Relaxed structures: amorphous Hf71Al29 oxynitride with 30% N

A learned potential made each cell by melting and quenching, and DFT then relaxed it at 0 K.

A cell of the glass, with its volume free (Al11Hf28N19O44), relaxed in r2SCAN+rVV10:
102
Lattice="10.7075 0 0 0 10.7075 0 0 0 10.7075" pbc="T T T"
N 7.013 6.92 0.019
Hf 4.523 8.463 0.012
O 0.108 2.719 0.23
Hf 8.788 2.927 0.226
O 5.072 3.774 0.205
Hf 9.141 6.977 0.185
O 9.431 4.905 0.284
Hf 10.213 10.08 0.509
O 1.513 10.246 0.866
Hf 0.627 4.692 1.085
Hf 1.754 7.85 1.229
Hf 3.743 5.077 1.292
N 10.314 8.226 1.261
O 6.131 9.232 1.387
Hf 1.52 1.597 1.465
O 3.55 2.145 1.667
N 3.719 8.294 1.882
O 7.5 0.451 2.028
O 8.375 3.241 2.224
N 1.921 5.923 2.18
Hf 6.587 7.293 2.209
O 10.303 0.688 2.287
N 8.459 6.618 2.337
O 1.226 3.259 2.546
N 5.369 5.667 2.47
O 10.266 5.043 3.035
Al 6.279 10.234 3.039
Al 8.484 4.887 3.053
N 1.278 8.658 3.14
O 2.077 0.709 3.327
Hf 10.352 7.294 3.302
O 4.662 0.18 3.421
Hf 8.695 1.462 3.417
Hf 3.147 9.344 3.48
Hf 3.685 1.968 3.719
O 3.375 4.09 3.848
N 6.599 8.656 3.991
Hf 1.345 4.77 4.106
O 5.587 2.753 4.205
O 9.547 8.874 4.154
Hf 0.436 10.302 4.164
Hf 5.281 4.794 4.275
O 7.104 0.475 4.497
O 7.382 5.09 4.465
O 3.596 7.94 4.865
O 8.269 2.767 5.006
N 9.66 0.653 5.146
N 0.451 6.472 5.087
Al 5.335 8.148 5.165
O 0.605 3.384 5.275
Al 6.709 1.997 5.363
Hf 8.196 9.566 5.45
O 5.672 6.463 5.574
N 1.883 10.029 5.565
O 3.316 1.811 5.829
Al 7.477 5.84 6.134
O 8.171 7.467 6.312
Hf 9.875 2.697 6.394
O 4.575 4.377 6.358
O 4.903 9.214 6.512
Al 2.168 0.726 6.694
O 8.86 4.827 6.719
Hf 2.805 8.632 6.734
Hf 10.294 7.103 6.79
O 9.946 9.124 6.872
N 5.978 1.901 7.01
Al 4.341 2.757 6.951
Al 4.926 5.906 7.113
O 0.863 1.65 7.441
N 7.484 9.92 7.389
O 3.715 6.976 7.635
O 1.287 7.593 7.733
O 8.687 1.649 7.804
Hf 5.582 10.52 7.904
N 6.516 5.997 7.981
O 2.979 10.389 7.985
O 2.032 4.73 8.055
Hf 9.447 10.493 8.251
Al 7.114 2.255 8.45
O 10.291 3.67 8.416
O 3.626 2.592 8.533
Al 8.922 4.778 8.509
Hf 7.444 7.984 8.492
O 9.235 6.545 8.73
Hf 1.444 3.064 8.956
Hf 2.338 6.347 9.104
N 5.953 9.11 9.334
N 7.611 3.774 9.411
O 0.432 10.261 9.363
N 6.154 1.204 9.652
Al 2.264 10.319 9.812
Hf 6.082 5.334 9.922
N 8.696 9.122 9.861
O 2.571 8.454 9.981
O 2.184 1.483 10.167
Hf 4.283 1.924 10.38
N 4.122 6.288 10.357
O 8.855 0.907 10.453
O 0.788 6.418 10.487
O 4.001 10.536 10.494
O 2.266 4.15 10.673
Hf 7.096 10.391 10.69

A cell of the glass, with its volume free (Al11Hf28N19O44), relaxed in r2SCAN+rVV10:
102
Lattice="10.6613 0 0 0 10.6613 0 0 0 10.6613" pbc="T T T"
O 7.29 5.359 0.133
Hf 3.208 2.849 0.202
O 5.08 1.955 0.261
Hf 0.124 3.89 0.401
O 5.376 7.357 0.442
O 10.52 7.388 0.356
O 7.78 2.661 0.481
Al 8.929 6.229 0.571
Hf 3.716 8.69 0.688
N 4.429 4.668 0.771
Al 2.86 5.704 0.771
O 1.82 4.42 1.289
N 7.95 7.743 1.432
Al 9.642 8.568 1.413
N 10.206 2.258 1.493
Hf 6.152 0.981 1.622
N 2.586 1.863 1.824
N 9.621 5.023 1.835
O 2.766 7.105 1.803
N 5.409 9.712 1.935
Hf 0.881 0.717 2.04
O 9.674 10.242 2.031
Hf 8.489 3.293 2.341
N 2.464 9.642 2.295
Hf 5.214 5.18 2.635
N 7.648 1.353 3.011
O 10.414 7.675 3.008
Hf 6.694 8.262 3.045
N 6.706 4.02 3.313
O 4.999 7.075 3.265
Hf 1.751 7.974 3.39
O 5.008 1.545 3.453
Hf 3.041 2.701 3.637
O 3.727 4.558 3.605
Hf 4.052 10.168 3.626
Al 8.907 0.178 3.699
Hf 10.633 5.221 3.709
O 10.57 0.866 3.993
Al 6.498 2.347 4.137
O 8.367 9.123 4.083
N 9.235 3.713 4.321
N 1.321 3.557 4.39
O 1.721 6.178 4.46
O 7.094 6.868 4.514
O 2.795 0.798 4.643
N 5.614 9.289 4.69
Al 9.614 7.981 4.819
O 3.145 8.541 4.838
O 0.576 8.703 5.148
Hf 10.5 2.471 5.22
Hf 7.666 5.039 5.193
N 9.594 6.168 5.256
Hf 4.858 7.296 5.364
O 8.238 0.52 5.499
O 3.681 3.069 5.652
O 6.785 2.884 5.799
O 5.463 5.318 5.784
Hf 2.382 4.745 5.888
Hf 7.103 9.441 6.034
O 8.828 8.465 6.548
Hf 3.097 1.262 6.563
Hf 1.759 8.507 6.709
O 3.172 6.79 6.798
O 6.059 7.827 6.884
O 9.614 2.567 7.031
N 0.727 4.465 7.048
Hf 7.913 1.55 7.23
Hf 5.363 3.755 7.191
O 4.828 1.66 7.346
Hf 9.96 5.839 7.318
O 2.986 10.024 7.314
O 1.375 1.685 7.418
N 7.917 5.184 7.388
O 3.423 4.297 7.703
O 0.525 9.89 7.729
O 6.683 10.525 7.672
Al 6.791 6.593 7.918
N 0.337 7.469 8.105
Al 0.423 2.997 8.188
Al 3.609 5.925 8.378
Hf 9.466 9.038 8.389
O 9.055 0.441 8.574
N 6.711 2.632 8.553
N 5.43 5.6 8.641
O 7.686 7.75 8.987
Hf 1.727 0.103 9.079
Hf 5.406 0.848 9.143
O 3.34 1.236 9.398
O 9.73 2.769 9.497
Hf 7.961 3.951 9.459
O 1.532 3.168 9.665
O 9.66 5.274 9.739
N 2.663 6.438 9.812
Al 1.158 7.44 9.779
O 4.984 9.596 9.873
O 2.131 9.023 10.018
Al 5.579 5.719 10.431
O 9.062 9.411 10.398
Hf 6.893 8.794 10.534
O 7.094 0.23 10.622
O 0.54 0.42 10.632
Hf 9.155 0.958 10.606

A cell of the glass, with its volume free (Al12Hf26N18O43), relaxed in r2SCAN+rVV10:
99
Lattice="10.6184 0 0 0 10.6184 0 0 0 10.6184" pbc="T T T"
O 9.616 7.259 0.102
O 3.639 8.269 0.348
N 7.835 3.29 0.741
Hf 0.789 8.569 0.735
Al 7.154 9.906 0.662
N 4.961 3.618 0.868
N 1.927 10.329 0.932
O 5.45 10.303 0.932
Hf 6.287 1.826 0.976
O 2.35 2.595 0.963
O 1.417 6.499 1.116
O 10.527 4.326 1.183
Hf 6.581 4.933 1.307
O 5.166 6.417 1.441
O 10.235 1.605 1.464
Al 8.671 7.502 1.62
O 7.027 8.319 1.742
Al 9.366 3.1 1.787
O 7.687 0.313 1.992
Hf 3.369 7.026 2.214
N 9.848 8.782 2.306
Hf 3.698 2.977 2.426
O 8.254 5.939 2.361
Hf 0.959 5.107 2.661
Hf 9.444 0.254 2.808
N 1.941 8.424 2.84
Al 2.146 10.263 2.803
O 3.416 0.822 2.957
N 5.683 2.078 3.005
N 3.047 5.066 2.955
O 8.792 2.471 3.353
O 6.128 4.706 3.366
Al 6.262 8.18 3.513
O 0.749 3.478 3.749
Al 0.336 8.09 3.676
O 0.758 0.219 3.764
O 10.429 6.359 3.814
N 4.575 7.343 3.928
Al 8.6 6.122 4.125
Hf 7.1 3.07 4.248
O 5.939 9.837 4.23
Hf 4.707 0.933 4.542
O 3.569 2.896 4.518
Hf 4.524 5.064 4.639
N 7.562 7.535 4.694
O 9.018 10.328 4.709
O 8.407 4.731 5.192
O 6.75 1.393 5.423
Hf 1.716 3.307 5.413
O 0.383 8.457 5.405
O 3.299 10.022 5.437
Hf 0.236 10.506 5.717
O 5.793 3.715 5.75
Hf 4.096 8.226 5.8
Hf 7.327 10.052 5.762
O 2.849 4.865 5.99
Al 6.681 7.031 6.247
O 5.088 6.193 6.254
N 1.394 1.549 6.393
O 4.455 1.316 6.629
O 0.061 3.726 6.726
N 5.949 8.668 6.702
O 9.487 0.808 6.97
Hf 8.974 4.728 7.246
N 2.765 7.408 7.21
Hf 6.04 2.478 7.33
Hf 2.85 0.424 7.442
Hf 0.763 7.863 7.355
Al 10.571 2.136 7.469
O 7.555 6.242 7.531
O 1.146 9.848 7.492
O 6.916 0.305 7.687
O 9.074 8.865 7.735
Hf 3.61 5.445 7.788
N 7.859 3.134 7.952
N 10.206 6.374 8.067
O 4.714 3.761 8.268
Al 5.895 9.586 8.279
N 4.068 9.629 8.695
Hf 8.848 0.001 8.808
Hf 8.489 7.301 8.97
Al 3.187 7.991 9.045
O 4.563 6.78 9.069
N 2.494 1.373 9.238
O 10.051 1.878 9.189
N 2.286 4.74 9.226
O 9.58 4.437 9.373
O 1.426 7.806 9.465
Al 8.569 3.023 9.644
N 7.083 8.905 9.64
O 5.016 1.553 9.92
Hf 3.562 3.135 9.901
Hf 0.536 5.594 9.902
O 7.677 0.825 10.217
O 10.291 10.041 10.179
O 7.124 6.206 10.356
Hf 5.638 7.588 10.545
Hf 3.77 10.55 10.51
Hf 0.92 1.198 10.61

A cell of the glass, with its volume free (Al11Hf28N19O44), relaxed in r2SCAN+rVV10:
102
Lattice="10.6863 0 0 0 10.6863 0 0 0 10.6863" pbc="T T T"
O 4.005 0.727 0.057
O 6.642 0.93 0.075
N 5.737 7.857 0.157
Hf 9.709 8.815 0.183
Hf 7.375 6.648 0.283
O 8.671 4.845 0.411
Hf 10.235 1.48 0.572
O 2.884 8.664 0.627
N 3.405 3.629 0.817
O 0.597 3.408 1.002
O 0.395 7.437 1.12
O 3.829 6.494 1.249
Hf 10.571 5.438 1.299
O 1.402 0.766 1.385
N 6.138 3.185 1.431
O 8.522 7.734 1.547
N 9.18 10.463 1.471
O 8.759 2.329 1.817
O 5.885 9.92 1.832
Hf 4.893 4.792 1.872
Hf 7.076 0.939 2.092
Al 2.032 3.579 2.084
Hf 2.129 7.45 2.209
N 6.608 5.969 2.273
Hf 5.507 7.963 2.337
Hf 7.878 4.021 2.484
N 1.6 5.316 2.601
N 9.487 5.292 3.047
O 1.614 9.281 3.006
Al 1.724 0.447 3.054
O 2.141 2.351 3.297
Al 9.494 10.338 3.314
O 5.586 1.32 3.535
Hf 8.301 7.017 3.74
O 4.373 4.428 3.772
N 4.026 7.586 3.772
O 6.722 8.389 3.817
O 8.051 0.479 3.883
O 0.187 0.676 4.036
O 9.569 8.733 4.043
O 3.18 0.126 4.125
Hf 3.894 2.046 4.39
N 7.415 3.413 4.367
Al 3.208 5.882 4.424
O 1.641 7.067 4.392
Hf 0.327 5.221 4.561
Hf 2.588 8.977 4.825
Hf 6.964 1.618 5.17
N 7.053 6.311 5.229
Al 0.597 1.813 5.348
O 2.218 4.638 5.271
Hf 6 4.612 5.328
O 9.794 6.568 5.343
Hf 5.639 7.754 5.506
Al 10.382 8.223 5.542
O 10.487 3.403 5.573
O 2.309 1.836 5.843
N 5.188 2.594 5.842
O 4.253 5.994 5.926
N 1.129 9.13 6.257
O 6.318 9.503 6.293
O 3.872 8.826 6.496
O 9.337 8.772 6.874
O 7.821 1.493 6.984
O 0.058 1.35 7.077
Hf 2.74 5.086 7.234
N 1.309 6.458 7.215
Al 10.269 3.13 7.432
O 5.927 4.516 7.392
Al 4.993 9.915 7.546
Al 5.187 2.791 7.646
O 4.453 0.939 7.716
O 6.135 7.268 7.651
Hf 2.487 1.593 7.835
O 1.27 3.633 7.884
Hf 2.378 8.214 7.911
Hf 0.026 10.098 7.931
O 9.307 4.6 7.95
Hf 7.655 8.552 7.977
Al 5.418 5.877 8.433
N 2.043 10.353 8.354
Hf 10.434 6.38 8.5
N 3.697 3.287 8.687
N 6.416 9.985 8.749
N 3.617 6.362 8.809
Hf 7.706 0.935 8.885
O 6.408 2.631 8.989
O 8.913 9.962 9.048
O 0.568 8.219 9.059
O 3.991 9.042 9.157
Hf 8.024 3.973 9.378
N 8.679 7.317 9.45
N 9.217 2.3 9.528
O 1.552 1.834 9.748
Hf 1.99 3.742 9.94
O 6.302 5.217 9.864
O 0.639 5.374 9.963
O 0.198 10.418 10.187
Al 3.972 7.438 10.33
Hf 2.228 10.447 10.442
Hf 5.44 9.895 10.501
Hf 4.961 2.492 10.561

A cell of the glass, with its volume free (Al11Hf28N19O44), relaxed in r2SCAN+rVV10:
102
Lattice="10.7686 0 0 0 10.7686 0 0 0 10.7686" pbc="T T T"
O 9.596 5.618 0.225
Al 3.862 6.245 0.211
N 6.953 4.495 0.281
O 2.388 2.171 0.402
O 9.883 2.488 0.503
O 2.513 7.302 0.491
N 3.309 10.658 0.615
Hf 1.857 9.249 0.753
Hf 9.449 9.209 0.783
Hf 0.629 6.374 0.87
N 1.791 4.721 1.155
Hf 8.767 4.018 1.254
N 0.418 10.632 1.389
O 5.735 1.992 1.543
O 5.892 9.507 1.462
O 4.323 5.475 1.734
Al 1.828 1.182 1.783
Hf 6.247 6.145 1.813
O 7.795 7.574 1.927
Hf 4.721 0.347 1.959
N 10.587 7.759 2.29
N 8.518 10.262 2.26
Hf 9.74 1.124 2.358
O 8.235 2.507 2.527
Al 1.109 3.96 2.631
O 10.305 4.924 2.624
O 7.682 5.079 2.843
O 2.481 9.014 2.779
N 0.717 2.236 2.868
O 3.19 1.24 3.002
Hf 9.105 6.571 3.222
Hf 7.119 9.215 3.192
N 5.279 7.187 3.593
Hf 3.733 5.528 3.68
O 5.197 10.083 3.703
Hf 6.623 2.819 3.758
O 4.965 3.924 3.759
Hf 0.873 8.332 4.044
N 2.187 4.192 4.17
Hf 3.869 8.683 4.237
O 2.327 6.922 4.408
O 9.993 0.901 4.475
O 7.888 7.694 4.549
Hf 3.593 2.414 4.613
Al 0.575 2.011 4.685
N 5.414 1.574 4.777
O 10.443 6.624 4.794
O 7.522 10.389 4.928
O 10.146 8.965 5.239
O 7.792 3.155 5.292
O 2.241 9.359 5.347
Hf 0.871 5.114 5.534
O 4.537 5.682 5.613
Hf 6.092 7.026 5.618
Al 5.914 10.752 5.589
N 2.025 1.522 5.715
O 0.182 3.27 5.901
N 5.203 8.924 5.987
Hf 9.263 10.643 6.049
O 7.644 5.878 6.181
Hf 9.254 7.44 6.462
Al 1.914 10.645 6.499
O 3.845 3.088 6.852
Hf 8.133 4.059 6.94
O 9.868 5.354 6.895
Al 1.772 2.871 7.07
O 6.144 0.744 7.232
N 2.021 4.953 7.192
O 0.338 10.354 7.239
O 8.362 9.152 7.268
O 8.887 1.222 7.505
Hf 4.115 5.156 7.474
Al 5.297 2.275 7.617
O 3.278 10.599 7.646
O 5.538 6.722 7.734
N 0.058 7.531 7.861
Hf 4.37 8.855 7.865
N 6.213 3.932 8.071
Al 1.591 6.57 8.132
O 3.165 7.218 8.147
O 9.254 3.74 8.739
O 8.14 6.554 8.696
N 1.349 2.288 8.786
Al 0.195 9.274 8.753
Hf 7.465 10.46 8.759
Hf 9.87 5.684 8.958
N 5.575 9.637 9.204
Hf 9.738 1.761 9.322
O 4.571 1.967 9.269
Hf 6.5 5.725 9.325
Hf 2.843 0.781 9.536
O 1.744 9.814 9.503
O 1.065 5.617 9.584
O 9.773 10.429 9.594
O 3.865 4.945 9.692
N 7.642 1.457 9.868
Hf 2.147 3.834 10.141
O 7.842 9.024 10.313
Hf 6.179 2.617 10.436
O 0.128 8.155 10.458
N 5.572 6.985 10.739
Al 6.134 8.742 10.676

A cell of the glass, with its volume free (Al11Hf28N19O44), relaxed in r2SCAN+rVV10:
102
Lattice="10.6653 0 0 0 10.6653 0 0 0 10.6653" pbc="T T T"
N 3.816 3.733 0.441
O 8.33 2.887 0.541
Hf 1.967 10.349 0.574
O 8.067 0.087 0.794
Hf 3.829 7.838 0.782
Hf 2.031 4.753 1.146
N 5.662 1.772 1.161
O 5.882 5.449 1.349
O 5.849 8.186 1.28
Al 10.305 2.871 1.501
Hf 7.93 4.822 1.519
Al 0.24 7.553 1.471
N 8.043 6.922 1.629
O 1.877 8.313 1.616
Al 7.613 1.645 1.735
O 3.786 9.937 1.676
Hf 7.764 9.042 1.773
Hf 4.878 3.664 2.228
O 9.505 1.475 2.266
O 0.76 6.053 2.365
N 9.818 8.824 2.432
O 9.557 4.224 2.451
N 1.46 0.215 2.649
O 1.151 3.082 2.565
Hf 4.996 0.516 2.733
O 7.024 3.329 2.73
O 3.117 4.74 2.87
O 3.957 7.361 2.868
Al 10.299 10.658 2.909
Hf 6.062 6.869 3.041
O 7.049 0.494 3.155
O 3.851 2.072 3.249
Hf 2.606 9.257 3.468
Hf 0.362 4.596 3.846
O 7.69 5.814 3.756
N 7.177 8.524 3.839
O 5.322 4.949 3.894
Hf 8.975 7.48 3.946
Hf 2.097 1.686 4.258
N 4.369 9.981 4.323
O 9.685 0.228 4.539
Hf 3.543 6.006 4.493
Hf 7.125 4.201 4.801
Hf 7.763 1.164 5.044
O 9.894 5.857 4.962
O 2.351 7.868 5.047
O 8.763 3.051 5.061
O 5.286 7.118 5.13
O 0.748 2.99 5.239
N 1.701 5.43 5.177
N 6.138 2.454 5.274
N 1.809 10.513 5.303
Hf 5.785 9.108 5.446
N 9.812 8.369 5.624
O 3.184 2.581 5.952
Hf 0.663 6.946 6.185
Al 2.731 9.206 6.281
Hf 10.554 10.282 6.312
O 6.645 0.029 6.451
N 4.068 5.175 6.465
O 8.985 1.048 6.687
Hf 9.963 2.75 6.71
Hf 4.961 3.25 6.684
Hf 2.194 4.255 6.751
O 6.751 4.795 6.788
O 7.091 7.71 7.004
N 4.312 8.667 7.057
Al 8.803 7.971 7.166
Hf 5.328 6.691 7.267
O 1.321 8.767 7.356
O 0.653 1.425 7.532
O 1.745 6.232 7.836
O 9.807 6.618 7.769
O 0.441 4.015 7.894
O 9.402 9.426 7.952
Al 6.487 0.859 8.066
O 8.729 3.413 8.358
N 5.913 2.637 8.473
O 3.066 3.611 8.592
Al 6.994 4.262 8.567
Al 4.463 9.232 8.8
O 5.172 0.143 9.002
O 7.921 0.811 9.025
O 5.478 5.343 8.989
Hf 1.546 7.724 9.247
Hf 1.266 2.375 9.276
Hf 10.01 5.237 9.313
O 5.326 7.779 9.359
Al 8.731 2.199 9.666
Al 3.866 4.883 9.661
Hf 9.228 10.077 9.81
N 8.02 5.273 9.933
N 3.018 8.998 9.904
O 10.254 1.337 10.036
Hf 4.566 1.975 10.121
N 2.624 1.241 10.184
O 8.042 8.517 10.203
O 0.417 9.362 10.296
Hf 6.865 6.935 10.424
N 2.868 6.242 10.476
O 0.098 6.778 10.47
N 0.442 3.833 10.656
